TaGeSe2 (P-6m2)

TaGeSe2 was built from TaSnSe2 (P-6m2; itself a constructed crystal) by replacing Sn by Ge.

We optimised the atoms and lattice with plane-wave r2SCAN in our DFT code, keeping the symmetry. For comparison we relaxed it with the hybrid HSE06 (our DFT code).

Computing times, on virtual CPUs of a shared AMD EPYC server
Method | k-points | One run
r2SCAN (our DFT code) | 14×14×5 | 45 s on 1 CPU
r2SCAN (VASP) | 14×14×5 | not given
SCAN+rVV10 (VASP) | 14×14×5 | not given
LAK (VASP) | 14×14×5 | not given
HSE06 (our DFT code) | 11×11×4 | 46 s on 4 CPUs
HISS (our DFT code) | 11×11×4 | 50 s on 4 CPUs
One run is the wall time to compute the 4-atom cell from scratch, at fixed geometry with those k-points, plus any analysis of its bands, orbitals and charges, which differs between methods.

A machine-learned potential finds that this structure, once disturbed, distorts and gains at least 47 meV per atom. The plasma energy is the unscreened one, from the bands' slopes on the Fermi surface, which was sampled on a fine grid of its own, and not on the k-mesh. It is not the plasmon's energy, which is shifted by transitions between bands. Among metals that have been measured, Drude fits to optical data mostly come within 10% of such values for simple and noble metals. They are up to about 40% lower for transition metals and their compounds, and lower still for strongly correlated ones. The mean over directions is a root mean square, and can be far from the value in any one direction: here the values in the basal plane and along c differ by a factor of up to 1.9. Spin-orbit coupling can matter with Ta: in tests on metals with 5d elements, it lowered the plasma energy by 5% typically and 17% at most. The product ρλ of resistivity and mean free path follows from the Fermi surface alone, which was sampled on a fine grid of its own, and not on the k-mesh. It assumes one mean free path λ for all electrons, and gives neither ρ nor λ by itself. The smaller it is, the less resistivity a thin film's or wire's surfaces add. As a guide to real films it is rough: among metals that have been measured, fits to resistivity against thickness match it for some, and are larger for most, at times tenfold. The mean over directions is a harmonic one, and can be far from the value in any one direction: here the values in the basal plane and along c differ by a factor of up to 3.6. Spin-orbit coupling can matter with Ta: in tests on W and Pt, it raised ρλ by 10 to 25%. HSE06 tends to make a metal's bands too wide and its moments too large, so a GGA is often nearer to measurement.

The crystal is hexagonal, P-6m2 (No. 187), with a = 3.392 Å, c = 8.904 Å. Its sites are Se 2i (2/3, 1/3, 0.312); Ge 1e (2/3, 1/3, 0); Ta 1b (0, 0, 1/2).

Property | Method and value
Formation energy (eV/atom) | r2SCAN gives −0.480, HSE06 gives −0.511
Volume per atom (Å³) | r2SCAN gives 22.17, HSE06 gives 21.84
Drude plasma energy (mean over directions), in eV | r2SCAN gives 4.00
Resistivity times mean free path, ρλ (mean over directions), in 10⁻¹⁶ Ω m² | r2SCAN gives 17.2

It has no band gap in r2SCAN. It has none in HSE06 or HISS either.

At 0 K, PBEsol in our DFT code finds no imaginary vibration at the zone centre, though the machine-learned potential PET-MAD-S 1.6 finds it unstable, with imaginary vibration in a supercell of 64 atoms (down to 125i cm⁻¹).